Relaxed point defects in Ti3SiC2 (P63/mmc)

Each is one defect in a periodic cell, named by the atoms that it adds and removes. Nearby atoms may have rearranged, and its site needn't be the most stable one. Unless it was free, the lattice is the bulk crystal's, which may come from another functional.

Se in place of one C atom (C35SeSi18Ti54), relaxed in r2SCAN:
108
Lattice="-9.2022 0 0 4.6011 -7.9694 0 0 0 17.6797" pbc="T T T"
Ti -1.538 -7.967 0.009
Ti 1.538 -7.967 0.009
Ti 0 -5.312 0.015
Ti -4.601 -2.661 0.009
Ti -1.533 -2.657 0.015
Ti 1.533 -2.657 0.015
C -3.069 -7.083 1.276
C 0 -7.083 1.286
C 3.069 -7.083 1.276
C -4.601 -4.429 1.276
C -1.535 -4.428 1.285
C 1.535 -4.428 1.285
C -6.136 -1.772 1.286
C -3.066 -1.772 1.286
C 0 -1.769 1.285
Ti -4.601 -6.198 2.377
Ti -1.537 -6.198 2.387
Ti 1.537 -6.198 2.387
Ti -6.134 -3.545 2.387
Ti -3.069 -3.545 2.387
Ti 0 -3.542 2.396
Ti -7.671 -0.883 2.387
Ti -4.601 -0.885 2.386
Ti -1.531 -0.883 2.387
Si -4.601 -7.95 4.41
Si -6.118 -5.323 4.41
Si -3.084 -5.323 4.41
Si 0 -5.325 4.408
Si -7.658 -2.65 4.408
Si -4.601 -2.651 4.406
Si -1.545 -2.65 4.408
Si -6.13 -0.003 4.406
Si -3.072 -0.003 4.406
Ti -4.601 -6.198 6.445
Ti -1.527 -6.208 6.417
Ti 1.527 -6.208 6.417
Ti -6.129 -3.531 6.417
Ti -3.073 -3.531 6.417
Ti 0 -3.542 6.4
Ti -7.657 -0.886 6.417
Ti -4.601 -0.885 6.437
Ti -1.546 -0.886 6.417
C -3.059 -7.089 7.541
C 0 -7.087 7.542
C 3.059 -7.089 7.541
C -4.601 -4.417 7.541
C -1.517 -4.418 7.52
C 1.517 -4.418 7.52
C -6.132 -1.77 7.542
C -3.07 -1.77 7.542
C 0 -1.79 7.52
Ti 0 -5.317 8.822
Ti -2.952 -5.246 8.759
Ti 2.952 -5.246 8.759
Ti -7.665 -2.654 8.822
Ti -1.537 -2.654 8.822
Ti -4.601 -2.649 8.827
Ti 0 -0.133 8.759
Ti -6.128 -0.004 8.827
Ti -3.074 -0.004 8.827
C -1.518 -6.197 10.118
C 1.518 -6.197 10.118
C -6.144 -3.529 10.118
C -3.058 -3.529 10.118
C 0 -3.542 10.102
C -7.662 -0.9 10.118
C -4.601 -0.885 10.097
C -1.541 -0.9 10.118
Se -4.601 -6.198 10.199
Ti 0 -7.084 11.22
Ti -1.517 -4.418 11.222
Ti 1.517 -4.418 11.222
Ti -6.135 -1.771 11.22
Ti -3.067 -1.771 11.22
Ti 0 -1.79 11.222
Ti -2.883 -7.19 11.403
Ti 2.883 -7.19 11.403
Ti -4.601 -4.215 11.403
Si -2.988 -5.267 13.288
Si 0 -5.281 13.27
Si 2.988 -5.267 13.288
Si -1.506 -2.672 13.27
Si 1.506 -2.672 13.27
Si -4.601 -2.476 13.297
Si -5.979 -0.09 13.297
Si -3.223 -0.09 13.297
Si 0 -0.091 13.288
Ti -3.054 -7.092 15.262
Ti 0 -7.082 15.328
Ti 3.054 -7.092 15.262
Ti -4.601 -4.412 15.262
Ti -1.526 -4.423 15.317
Ti 1.526 -4.423 15.317
Ti -6.137 -1.772 15.328
Ti -3.066 -1.772 15.328
Ti 0 -1.78 15.317
C -4.601 -6.198 16.365
C -1.538 -6.2 16.407
C 1.538 -6.2 16.407
C -6.132 -3.545 16.407
C -3.071 -3.545 16.407
C 0 -3.542 16.428
C -7.669 -0.881 16.407
C -4.601 -0.885 16.432
C -1.533 -0.881 16.407
Ti -4.601 -7.963 17.672
Ti -6.129 -5.316 17.672
Ti -3.073 -5.316 17.672
